Relaxed structures: amorphous SiO2/HfO2 with an oxide layer of 75% Ta and 25% C

Each slab has the added oxide between SiO2 below and HfO2 above. Learned potentials melted, quenched and relaxed it. DFT then relaxed only its middle, for up to 12 steps.

A slab (C2Hf24O115Si24Ta6), relaxed in r2SCAN:
171
Lattice="10.5 0 0 0 10.5 0 0 0 30" pbc="T T F"
O 1.498 8.148 5.202
O 4.139 8.991 5.331
O 9.318 9.075 5.304
O 3.448 6.298 5.622
O 6.758 9.815 5.571
Si 2.994 7.885 5.805
Si 0.307 8.926 5.993
O 0.81 10.486 6.096
Si 8.231 9.89 6.23
Si 5.265 9.789 6.258
O 5.073 0.924 6.432
O 8.931 0.849 6.621
O 4.364 3.748 6.662
O 0.397 2.699 6.874
Si 3.603 5.219 6.882
Si 0.012 1.104 6.984
Si 4.455 2.186 7.269
O 2.082 4.79 7.313
O 2.825 8.132 7.412
O 10.45 8.149 7.411
O 2.952 1.601 7.467
O 5.263 8.869 7.635
O 8.076 9.159 7.663
Si 1.056 3.74 7.983
O 4.382 6.175 7.99
O 8.307 6.559 8.082
Si 9.045 8.014 8.241
Si 4.171 7.804 8.271
O 0.596 0.721 8.483
O 5.297 2.321 8.668
Si 2.056 1.378 8.801
O 6.665 4.502 8.783
O 10.365 4.466 8.789
O 1.789 2.932 9.195
O 7.982 1.222 9.268
Si 7.62 5.725 9.326
Si 5.785 3.486 9.651
C 7.218 0.511 9.772
O 3.96 8.178 9.815
O 9.223 8.38 9.78
O 2.828 0.657 9.989
O 6.665 6.738 10.175
O 6.453 10.287 10.263
Si 10.242 4.721 10.406
O 8.679 5.171 10.441
O 4.475 4.005 10.53
O 0.712 6.002 10.634
O 6.469 2.846 11.011
Si 9.257 8.711 11.333
Si 3.826 8.304 11.427
Si 3.023 0.794 11.595
O 0.099 3.601 11.563
O 9.083 10.338 11.591
Si 5.034 3.09 11.805
Si 6.666 7.14 11.753
O 0.243 8.343 11.799
Si 1.081 6.976 11.862
O 2.666 7.26 11.877
O 4.295 1.687 12.019
O 3.342 9.756 11.994
O 5.269 7.905 12.063
O 7.994 8.028 12.071
O 1.753 1.613 12.22
O 6.806 5.805 12.658
Si 1.027 2.97 12.786
C 9.138 0.245 12.85
O 5.093 3.879 13.185
O 0.574 6.246 13.216
O 8.406 1.178 13.253
O 2.094 4.16 13.284
O 9.93 10.158 13.674
Si 6.084 4.98 13.832
O 0.303 2.55 14.203
Si 1.611 5.471 14.168
O 5.237 6.017 14.731
O 2.609 6.666 14.688
O 6.979 4.162 14.891
Hf 9.171 0.775 15.345
O 3.588 9.571 15.36
O 0.967 4.837 15.512
O 7.485 1.637 15.759
O 2.384 1.606 15.947
Ta 1.06 2.846 16.136
O 9.841 6.983 16.087
Ta 2.959 7.866 16.126
Si 5.66 6.244 16.283
O 8.793 9.683 16.328
Ta 6.454 3.016 16.375
O 7.074 6.943 16.389
O 4.875 1.993 16.495
O 10.23 1.737 16.731
Ta 3.804 0.372 16.777
O 4.553 7.32 16.828
O 5.447 4.844 17.088
O 9.523 4.41 17.348
Ta 0.211 5.893 17.27
O 1.944 6.785 17.328
Hf 8.469 8.011 17.253
O 2.29 9.363 17.359
O 5.244 9.932 17.423
O 1.779 3.741 17.66
O 7.198 3.334 18.026
O 9.867 7.168 18.573
O 3.331 0.698 18.791
O 7.347 8.373 18.932
O 7.095 0.633 19.05
O 0.483 0.015 19.137
O 7.333 5.783 19.096
O 3.873 5.746 19.183
Hf 8.783 4.3 19.256
Hf 5.683 4.58 19.28
O 0.409 5.132 19.335
Ta 2.099 9.562 19.286
Hf 5.861 9.615 19.328
Hf 2.342 4.35 19.529
O 3.909 8.758 19.51
O 4.198 3.212 19.685
O 9.379 2.531 19.962
O 1.721 8.012 20.308
O 6.982 3.466 20.415
Hf 0.254 1.282 20.646
Hf 7.52 1.579 20.641
O 1.852 2.676 20.578
Hf 3.68 1.572 20.651
Hf 0.106 6.79 20.65
Hf 3.927 7.055 20.706
Hf 7.431 7.09 20.695
O 5.739 8.183 20.946
O 5.479 0.554 21.029
O 9.134 8.004 21.03
O 2.172 0.147 21.089
O 9.017 5.412 21.092
O 5.527 5.642 21.1
O 9.075 0.358 21.247
O 2.169 5.608 21.171
O 0.325 1.467 22.801
O 3.81 1.46 22.796
O 7.329 1.462 22.801
O 0.326 6.716 22.796
O 3.826 6.712 22.799
O 7.308 6.715 22.801
O 0.32 4.193 22.999
O 3.819 4.183 22.983
O 7.314 4.189 22.989
O 0.325 9.439 22.988
O 3.823 9.435 22.99
O 7.326 9.439 22.998
Hf 2.073 0.057 23.282
Hf 5.572 0.05 23.28
Hf 9.076 0.058 23.288
Hf 2.073 5.306 23.28
Hf 5.565 5.309 23.284
Hf 9.067 5.304 23.281
Hf 0.321 2.721 24.385
Hf 3.817 2.72 24.377
Hf 7.317 2.723 24.379
Hf 0.325 7.973 24.379
Hf 3.822 7.969 24.383
Hf 7.321 7.968 24.385
O 5.567 1.429 24.744
O 9.07 6.679 24.747
O 2.069 1.429 24.757
O 9.075 1.43 24.759
O 2.074 3.871 24.808
O 5.564 3.869 24.808
O 9.063 3.87 24.807
O 2.074 6.679 24.751
O 5.567 6.677 24.762
O 2.072 9.121 24.809
O 5.571 9.119 24.81
O 9.077 9.119 24.811

A slab (C2Hf24O115Si24Ta6), relaxed in r2SCAN:
171
Lattice="10.5 0 0 0 10.5 0 0 0 30" pbc="T T F"
O 9.98 6.447 5.17
O 8.835 9.25 5.191
O 1.002 4.284 5.516
O 8.344 1.584 5.597
Si 9.176 7.733 5.809
O 3.7 4.014 5.934
O 8.813 4.104 5.912
O 4.013 0.08 5.972
O 2.123 1.965 6.037
Si 10.143 5.045 6.011
O 7.734 7.048 6.001
O 5.351 8.254 5.964
Si 8.335 0.041 6.12
O 6.27 3.27 6.182
Si 2.203 3.553 6.342
Si 7.845 2.907 6.433
O 1.362 9.98 6.396
O 6.756 10.362 6.459
Si 2.582 0.539 6.624
O 5.545 5.747 6.552
Si 5.262 9.753 6.588
Si 6.294 7.138 6.682
Si 5.084 4.227 6.75
O 10.095 8.07 7.105
O 9.394 0.018 7.375
Si 0.196 9.522 7.461
O 10.331 5.324 7.613
O 1.98 3.914 7.93
O 7.871 2.614 8.048
O 2.798 0.661 8.223
O 6.611 7.559 8.229
O 4.989 9.603 8.175
O 4.756 4.007 8.32
Si 0.583 4.335 8.66
O 10.26 2.956 8.832
O 0.914 9.46 8.909
Si 5.877 8.633 9.159
Si 8.773 2.7 9.389
Si 2.017 10.481 9.483
Si 4.233 4.022 9.869
O 0.708 5.261 9.963
O 4.799 7.93 10.11
O 6.964 9.269 10.205
O 1.289 1.134 10.304
O 8.303 3.961 10.307
O 3.623 5.479 10.319
O 8.886 1.413 10.359
O 3.12 2.93 10.375
O 2.899 9.676 10.546
O 5.478 3.689 10.857
Si 1.932 2.261 11.245
Si 4.004 8.771 11.241
Si 0.593 4.898 11.532
O 0.737 3.298 11.569
Si 6.706 9.587 11.784
Si 8.381 4.194 11.923
Si 3.34 5.976 11.858
O 5.072 9.811 11.933
Si 8.904 1.28 11.991
O 7.645 0.295 12.235
O 9.643 5.195 12.193
O 3.436 7.575 12.157
O 1.815 5.614 12.279
Si 5.571 4.09 12.439
O 8.566 2.74 12.616
O 7.033 4.814 12.555
O 10.238 0.737 12.731
O 2.244 1.655 12.707
O 4.398 5.169 12.776
O 6.887 8.485 12.999
O 5.412 2.812 13.404
O 0.077 7.817 13.417
Si 1.041 1.092 13.691
C 0.573 7.073 14.152
O 1.671 10.357 14.484
Ta 6.092 9.116 14.645
O 6.481 0.431 14.703
O 0.551 2.162 14.838
O 5.963 6.182 14.844
O 1.075 6.307 14.874
O 4.276 9.139 14.859
Ta 5.469 2.002 15.18
O 3.735 1.467 15.372
C 6.851 5.924 15.535
O 6.345 3.596 15.774
Ta 2.957 10.161 16.005
O 6.861 8.404 16.12
O 7.768 5.789 16.255
O 9.834 7.817 16.332
O 2.134 8.501 16.409
Ta 0.588 2.304 16.749
O 2.082 3.528 16.709
O 9.17 2.485 16.933
O 5.908 1.573 17.124
O 1.506 0.723 17.151
Hf 7.316 3.046 17.448
Ta 0.799 7.719 17.485
O 4.108 10.244 17.464
Hf 8.272 8.014 17.589
O 1.531 6.029 17.843
O 8.618 9.858 17.903
Ta 2.166 4.4 18.418
O 0.518 3.329 18.541
O 6.827 4.398 18.804
O 9.814 7.385 18.842
O 4.014 4.311 18.874
O 1.202 8.952 18.887
Hf 5.211 0.633 19.036
O 6.957 7.199 19.015
O 3.45 1.789 19.179
O 7.234 1.884 19.176
O 3.846 6.961 19.188
O 0.048 1.089 19.532
Hf 5.418 5.817 19.531
Hf 8.621 0.384 19.607
Hf 1.993 0.288 19.702
O 6.673 9.907 19.877
O 3.912 9.87 19.997
O 1.902 4.114 20.373
Hf 0.086 2.894 20.639
O 9.007 4.085 20.565
Hf 0.136 8.053 20.725
Hf 3.749 3.08 20.756
Hf 7.227 3.259 20.756
Hf 3.403 8.095 20.753
Hf 7.306 8.177 20.811
O 9.039 9.397 20.819
O 5.346 1.763 21.027
O 5.424 4.406 21.029
O 1.938 1.716 21.233
O 1.774 6.9 21.193
O 5.419 7.174 21.199
O 1.697 9.456 21.166
O 8.745 1.705 21.26
O 8.863 6.963 21.285
O 0.104 2.873 22.859
O 3.602 2.872 22.863
O 7.107 2.876 22.865
O 0.108 8.122 22.872
O 3.617 8.125 22.87
O 7.113 8.127 22.875
O 0.109 0.348 23.054
O 3.608 0.349 23.06
O 7.109 0.353 23.066
O 0.108 5.601 23.058
O 3.608 5.602 23.058
O 7.108 5.603 23.065
Hf 1.857 1.467 23.344
Hf 8.86 1.468 23.348
Hf 5.357 1.467 23.351
Hf 1.859 6.718 23.353
Hf 5.36 6.719 23.357
Hf 8.86 6.721 23.358
Hf 0.106 4.131 24.442
Hf 3.605 4.132 24.444
Hf 7.107 4.133 24.449
Hf 0.111 9.385 24.45
Hf 3.61 9.383 24.452
Hf 7.11 9.385 24.456
O 1.855 2.842 24.813
O 5.356 2.842 24.818
O 8.857 2.843 24.817
O 1.862 8.093 24.822
O 5.36 8.095 24.826
O 8.86 8.094 24.83
O 1.857 0.035 24.875
O 5.357 0.035 24.88
O 8.863 0.036 24.877
O 1.857 5.282 24.873
O 5.354 5.281 24.88
O 8.859 5.282 24.878

A slab (C2Hf24O115Si24Ta6), relaxed in r2SCAN:
171
Lattice="10.5 0 0 0 10.5 0 0 0 30" pbc="T T F"
O 6.786 10.088 5.276
O 1.712 0.873 5.404
O 9.535 0.22 5.481
O 4.285 0.281 5.469
O 4.627 8.132 5.535
O 7.779 2.079 5.835
O 3.583 2.873 5.827
O 4.343 5.45 5.782
O 2.183 6.984 5.85
Si 5.308 9.598 5.886
Si 8.001 0.454 6.013
Si 3.167 1.306 6.036
Si 0.483 0.132 6.215
Si 3.774 6.914 6.247
O 9.868 6.897 6.16
O 8.024 4.979 6.426
O 0.832 9.074 6.489
Si 4.42 4.039 6.61
Si 0.841 7.464 6.638
Si 7.532 3.424 6.759
O 5.934 3.531 6.817
Si 8.569 6.41 7.049
O 7.524 7.674 7.291
O 5.565 9.463 7.483
O 7.997 10.326 7.543
O 3.092 1.121 7.642
O 0.487 0.898 7.662
O 3.866 6.94 7.891
Si 7.041 9.083 8.045
O 8.294 2.97 8.11
O 3.903 4.361 8.124
O 1.005 6.893 8.162
Si 1.804 0.98 8.607
O 9.058 6.115 8.56
Si 3.947 5.738 8.998
Si 10.468 6.39 9.326
O 1.944 10.117 9.475
O 6.819 8.988 9.634
O 1.619 2.192 9.653
Si 8.072 2.574 9.656
O 5.427 5.943 9.683
O 0.507 5.015 10.038
O 9.132 1.412 10.102
O 6.61 2.005 10.182
O 2.939 5.781 10.201
O 8.369 3.893 10.532
O 0.006 7.494 10.537
O 4.267 9.639 10.524
O 7.861 6.424 10.936
Si 5.776 9.199 10.873
Si 2.72 9.937 10.887
Si 6.21 6.344 11.037
Si 1.784 5.063 11.061
Si 1.696 2.18 11.281
O 5.669 7.755 11.619
O 2.571 0.867 11.682
Si 9.379 1.335 11.709
Si 6.559 1.475 11.744
O 2.265 3.647 11.655
Si 7.962 4.948 11.665
O 2.043 8.725 11.707
O 6.396 10.363 11.808
Si 0.895 7.595 11.909
O 0.242 2.137 12.011
O 6.337 5.013 12.03
O 1.507 6.13 12.232
O 9.52 10.347 12.306
O 8 1.895 12.393
O 5.309 2.198 12.521
O 8.966 4.801 12.897
O 0.05 7.935 13.252
C 5.208 2.096 13.874
Ta 10.055 9.62 13.968
O 4.364 9.174 14.107
O 4.163 2.719 14.342
C 5.419 8.724 14.27
Si 9.338 4.563 14.443
O 6.474 8.256 14.419
O 0.963 10.489 14.428
O 6.023 1.479 14.528
O 0.406 4.962 14.662
O 9.03 3.076 14.993
O 8.49 5.62 15.368
O 8.817 9.765 15.436
O 3.029 5.295 15.498
Hf 3.711 3.462 16.178
Ta 1.339 5.409 16.242
O 6.03 9.799 16.81
Hf 8.902 2.463 16.876
O 0.784 7.102 16.934
Ta 7.852 9.495 17.048
O 10.455 1.134 17.102
O 5.125 4.234 17.127
O 7.906 7.598 17.053
O 1.99 3.822 17.21
O 10.127 4.48 17.164
O 4.386 1.616 17.279
Ta 8.472 5.746 17.259
O 7.628 1.011 17.448
O 7.651 4.064 17.578
Ta 5.527 0.66 18.284
O 9.551 9.446 18.469
O 9.633 6.158 18.797
O 4.495 9.353 18.801
Ta 0.339 0.681 18.852
O 9.491 2.561 18.89
Hf 5.84 4.367 18.93
O 7.107 6.088 18.913
O 1.581 9.65 18.904
O 1.674 5.883 19.015
O 4.588 6.152 18.97
Hf 0.553 7.731 18.979
O 7.046 9.418 19.031
O 1.517 2.25 19.167
O 6.386 2.331 19.182
Hf 0.504 4.115 19.196
Hf 5.684 7.796 19.414
O 4.303 0.91 19.977
O 4.23 4.003 20.169
O 9.681 0.659 20.408
Hf 8.101 2.424 20.437
Hf 3.161 5.947 20.399
Hf 3.134 9.529 20.378
Hf 3.046 2.381 20.528
Hf 8.472 6.024 20.523
Hf 8.456 9.5 20.469
O 9.613 4.326 20.625
O 9.656 7.805 20.573
O 1.852 7.764 20.694
O 4.325 7.802 20.847
O 1.83 4.195 20.915
O 7.075 4.255 20.851
O 1.953 0.628 21.03
O 7.221 0.678 21.012
O 7.086 7.702 20.956
O 3.018 2.464 22.586
O 8.269 2.46 22.583
O 3.019 5.963 22.585
O 8.268 5.959 22.583
O 3.018 9.461 22.585
O 8.267 9.459 22.584
O 0.49 2.46 22.782
O 5.74 2.46 22.78
O 0.49 5.962 22.78
O 5.739 5.96 22.779
O 0.49 9.462 22.781
O 5.739 9.46 22.779
Hf 1.602 0.712 23.069
Hf 6.852 0.71 23.065
Hf 1.603 4.213 23.069
Hf 6.853 4.21 23.066
Hf 1.604 7.712 23.068
Hf 6.852 7.711 23.066
Hf 4.267 2.46 24.171
Hf 9.515 2.46 24.169
Hf 4.266 5.959 24.169
Hf 9.515 5.959 24.169
Hf 4.266 9.459 24.17
Hf 9.517 9.459 24.17
O 2.969 0.713 24.544
O 8.218 0.713 24.541
O 2.969 4.217 24.545
O 8.219 4.212 24.542
O 2.969 7.713 24.544
O 8.219 7.711 24.541
O 0.161 0.71 24.593
O 5.411 0.71 24.592
O 0.16 4.21 24.591
O 5.411 4.209 24.591
O 0.161 7.71 24.593
O 5.412 7.709 24.589

A slab (C2Hf24O115Si24Ta6), relaxed in r2SCAN:
171
Lattice="10.5 0 0 0 10.5 0 0 0 30" pbc="T T F"
O 10.209 9.089 5.342
O 7.659 10.104 5.332
O 9.969 1.146 5.429
O 5.818 1.536 5.447
O 5.078 9.391 5.407
O 4.571 6.675 5.523
O 2.568 8.235 5.542
O 1.618 2.688 5.692
Si 6.171 0 5.908
O 4.926 4.071 5.894
O 2.42 5.132 5.934
Si 9.177 10.267 5.862
Si 4.148 8.184 5.996
O 7.561 3.459 6.082
Si 1.2 8.951 6.056
O 1.77 10.483 6.068
Si 0.911 1.338 6.198
Si 6.017 2.934 6.286
Si 4.015 5.354 6.311
Si 1.333 4.062 6.527
O 10.188 4.301 6.534
Si 8.727 3.839 7.171
O 0.701 8.116 7.36
O 6.209 0.022 7.538
O 9.097 10.41 7.502
O 4.386 8.223 7.619
O 0.667 1.459 7.798
O 5.759 2.565 7.857
O 4.184 5.686 7.92
O 1.819 3.884 8.049
O 8.077 5.046 8.032
O 8.884 2.545 8.144
Si 9.695 1.157 8.388
Si 5.887 1.155 8.648
Si 4.749 7.035 8.679
O 6.361 6.863 8.889
Si 0.97 7.788 8.895
O 1.474 6.279 9.018
O 2.128 8.966 9.23
O 4.376 0.169 9.335
Si 1.757 4.737 9.395
Si 7.364 5.64 9.361
O 9.633 0.795 9.924
Si 3.527 9.28 9.94
O 4.243 7.795 10.028
O 10.399 8.119 10.045
O 6.183 1.356 10.181
O 0.561 4.039 10.215
O 3.125 4.646 10.232
O 6.496 4.555 10.227
O 8.597 6.085 10.302
Si 4.676 0.88 11.052
O 3.745 2.218 11.056
O 3.605 10.014 11.417
Si 3.429 3.733 11.546
Si 9.619 0.827 11.55
Si 0.091 8.382 11.665
Si 0.457 3.687 11.798
Si 6.37 4.405 11.866
Si 8.834 5.964 11.917
O 10.41 2.176 12.003
O 10.317 9.948 12.003
O 8.114 0.749 12.08
O 4.766 4.395 12.215
O 1.625 8.187 12.153
O 9.895 4.787 12.332
O 2.002 3.751 12.377
O 9.501 7.377 12.361
O 5.479 0.805 12.459
O 6.967 3.044 12.46
O 7.319 5.611 12.454
Si 6.896 1.479 12.876
Ta 2.491 9.299 13.59
O 2.149 0.647 13.837
O 4.114 8.883 14.338
O 7.083 1.2 14.429
O 3.323 5.563 14.38
O 9.715 0.95 14.514
O 8.543 4.701 14.744
C 4.41 5.56 14.776
O 1.416 8.674 14.89
Ta 0.882 1.434 15.139
O 5.517 5.539 15.105
O 9.339 8.846 15.075
Ta 8.155 10.309 15.295
O 6.613 9.198 15.614
O 0.744 3.32 15.651
C 8.447 4.125 15.733
O 1.114 6.305 15.942
Ta 0.039 7.906 16.243
Ta 4.831 8.896 16.303
O 1.104 0.516 16.596
O 8.336 3.504 16.715
O 3.821 7.369 16.689
Ta 1.443 4.69 16.818
O 9.12 6.838 16.793
O 3.994 10.454 16.772
O 8.534 0.321 16.941
O 3.132 3.937 16.865
O 0.13 8.566 17.988
O 0.075 4.713 18.191
O 5.379 8.631 18.212
O 2.345 5.582 18.547
O 4.878 2.039 18.564
O 4.955 5.395 18.6
Hf 3.608 0.376 18.75
O 2.362 1.986 18.686
O 10.103 1.958 18.689
O 7.609 1.998 18.788
O 7.867 5.398 18.768
Hf 3.824 7.143 18.775
Hf 8.886 7.182 18.791
O 7.962 8.942 18.769
O 2.717 8.955 18.769
Hf 8.836 0.345 18.944
Hf 3.766 3.695 18.866
Hf 8.926 3.601 19.049
O 5.125 0.072 20.119
Hf 1.012 1.874 20.149
O 10.424 7.062 20.06
Hf 1.226 8.847 20.08
Hf 6.362 8.892 20.108
O 10.433 10.444 20.131
Hf 6.184 1.934 20.178
Hf 1.087 5.354 20.167
Hf 6.306 5.434 20.159
O 5.161 7.234 20.348
O 5.153 3.702 20.439
O 2.435 3.734 20.537
O 10.351 3.713 20.512
O 2.387 0.208 20.581
O 7.627 0.2 20.62
O 2.433 7.112 20.583
O 7.669 7.175 20.583
O 7.645 3.68 20.652
O 1.257 1.92 22.259
O 6.508 1.922 22.263
O 1.262 5.423 22.261
O 6.511 5.421 22.262
O 1.26 8.925 22.262
O 6.511 8.924 22.263
O 3.785 1.922 22.461
O 9.036 1.921 22.458
O 3.789 5.42 22.459
O 9.038 5.421 22.456
O 3.788 8.922 22.459
O 9.037 8.922 22.465
Hf 2.675 0.171 22.744
Hf 7.925 0.171 22.748
Hf 2.675 3.671 22.745
Hf 7.924 3.671 22.745
Hf 2.677 7.171 22.745
Hf 7.926 7.171 22.747
Hf 0.012 1.92 23.846
Hf 5.26 1.921 23.85
Hf 0.011 5.42 23.846
Hf 5.263 5.42 23.849
Hf 0.015 8.92 23.85
Hf 5.262 8.921 23.848
O 1.31 0.172 24.218
O 6.558 0.173 24.221
O 1.307 3.671 24.216
O 6.558 3.67 24.219
O 1.309 7.173 24.217
O 6.559 7.169 24.219
O 4.117 0.172 24.272
O 9.369 0.173 24.274
O 4.116 3.672 24.274
O 9.366 3.671 24.269
O 4.118 7.172 24.271
O 9.368 7.168 24.273

A slab (C2Hf24O115Si24Ta6), relaxed in r2SCAN:
171
Lattice="10.5 0 0 0 10.5 0 0 0 31" pbc="T T F"
O 7.376 3.233 5.49
O 6.539 0.26 5.899
Si 7.037 1.801 6.276
O 9.09 5.178 6.391
O 6.461 5.6 6.444
Si 7.638 4.477 6.531
O 8.537 1.467 6.803
O 4.227 7.091 6.904
O 10.352 9.984 6.86
O 5.668 2.308 7.015
O 6.605 8.215 6.963
O 0.634 2.072 7.084
O 10.481 7.232 7.119
Si 6.073 9.755 7.115
Si 5.798 6.813 7.274
O 4.453 9.65 7.252
Si 9.944 0.983 7.39
O 2.06 8.692 7.385
O 3.15 3.108 7.481
O 0.946 4.693 7.492
Si 10.15 5.696 7.516
Si 0.469 8.68 7.636
Si 3.575 8.362 7.722
Si 1.544 3.213 7.821
O 7.687 3.846 8.029
Si 4.573 2.698 8.141
O 6.627 10.364 8.531
O 5.784 6.479 8.881
O 9.738 0.863 8.991
O 9.519 5.755 9.009
O 4.537 1.378 9.097
O 5.279 3.87 9.056
O 0.088 8.867 9.218
O 3.736 7.984 9.311
O 1.504 2.949 9.409
Si 6.876 3.673 9.414
Si 5.978 0.838 9.663
O 6.981 2.119 9.86
Si 4.759 6.963 10.018
Si 10.195 10.243 10.03
Si 9.147 4.965 10.436
O 9.829 3.472 10.537
O 7.538 4.687 10.461
Si 0.65 2.509 10.709
O 3.979 5.733 10.717
O 0.763 0.8 10.798
O 9.062 9.776 11.035
O 5.966 0.133 11.114
O 5.446 7.851 11.168
O 9.421 5.819 11.79
O 3.373 1.258 12.053
O 1.158 2.803 12.21
Si 3.929 5.28 12.276
O 3.113 8.839 12.316
O 4.705 3.821 12.365
Si 4.602 8.171 12.527
Si 6.254 0.108 12.73
Si 9.158 9.636 12.661
O 2.407 5.014 12.76
Ta 2.115 10.426 12.781
Si 4.256 2.321 12.963
O 0.168 10.087 13.04
O 4.374 6.642 13.117
O 9.027 8.087 13.058
O 7.834 10.484 13.129
Si 8.931 6.494 13.203
O 5.519 9.256 13.305
O 5.6 1.481 13.351
Si 1.857 3.636 13.425
O 7.373 6.195 13.637
O 3.105 2.798 14.019
O 2.481 0.074 14.444
O 9.795 5.991 14.477
O 0.818 3.907 14.587
O 9.698 1.154 15.273
Si 0.318 5.176 15.471
Ta 6.871 6.085 15.491
O 5.027 6.085 15.602
O 7.714 4.48 15.807
O 1.533 6.203 15.79
O 4.421 8.761 16.014
O 4.711 3.374 16.171
O 7.864 7.584 16.16
Hf 3.319 6.949 16.31
C 10.072 1.093 16.357
O 10.088 4.409 16.74
C 8.98 7.69 16.94
O 9.606 8.716 16.987
O 10.452 1.055 17.461
O 6.09 0.252 17.581
Ta 5.019 4.213 17.636
O 9.281 6.587 17.599
Ta 8.395 4.438 17.707
O 3.469 5.478 17.691
O 6.62 5.67 17.656
Ta 4.598 9.6 17.65
O 6.839 3.158 17.944
O 3.293 0.438 18.01
O 3.224 7.966 18.014
O 9.068 3.09 18.994
Hf 6.633 1.452 19.132
O 4.435 3.01 19.061
O 5.463 8.507 19.114
O 8.366 0.457 19.513
O 1.486 2.58 19.452
O 1.236 5.358 19.529
O 8.299 5.37 19.515
Hf 2.898 6.577 19.534
O 1.189 7.834 19.499
O 1.351 0.153 19.643
O 8.331 7.951 19.577
O 4.898 5.643 19.723
Ta 2.994 1.318 19.759
Hf 10.202 1.439 19.779
Hf 6.636 6.786 19.834
O 4.908 0.602 19.895
Hf 10.053 6.768 19.866
O 6.65 2.904 20.718
O 3.27 8.135 20.91
Hf 1.407 3.987 20.999
Hf 4.864 4.044 21.002
Hf 8.395 3.972 21.039
Hf 1.383 9.17 21.022
Hf 4.977 9.373 21.043
Hf 8.338 9.391 21.029
O 3.215 2.774 21.212
O 10.119 2.805 21.282
O 3.053 0.133 21.425
O 10.081 0.134 21.435
O 3.05 5.33 21.418
O 10.054 5.377 21.45
O 6.534 8.061 21.372
O 10.083 8.127 21.366
O 6.698 0.09 21.509
O 6.7 5.356 21.481
O 1.372 4.215 23.134
O 4.866 4.216 23.133
O 8.368 4.221 23.128
O 1.366 9.467 23.131
O 4.875 9.468 23.129
O 8.365 9.469 23.131
O 1.367 1.491 23.331
O 4.871 1.492 23.324
O 8.369 1.497 23.315
O 1.371 6.741 23.326
O 4.869 6.743 23.322
O 8.368 6.744 23.323
Hf 3.118 0.379 23.613
Hf 6.621 0.376 23.613
Hf 10.116 0.379 23.614
Hf 3.119 5.626 23.618
Hf 6.617 5.628 23.613
Hf 10.118 5.63 23.613
Hf 1.368 2.965 24.718
Hf 4.87 2.961 24.715
Hf 8.368 2.963 24.71
Hf 1.369 8.213 24.714
Hf 4.87 8.213 24.713
Hf 8.368 8.213 24.715
O 3.12 1.814 25.141
O 6.623 1.812 25.138
O 10.114 1.815 25.141
O 3.118 4.254 25.092
O 6.617 4.253 25.084
O 10.117 4.256 25.085
O 3.12 7.065 25.141
O 6.617 7.062 25.14
O 10.118 7.065 25.14
O 3.119 9.506 25.082
O 6.618 9.505 25.089
O 10.113 9.506 25.086
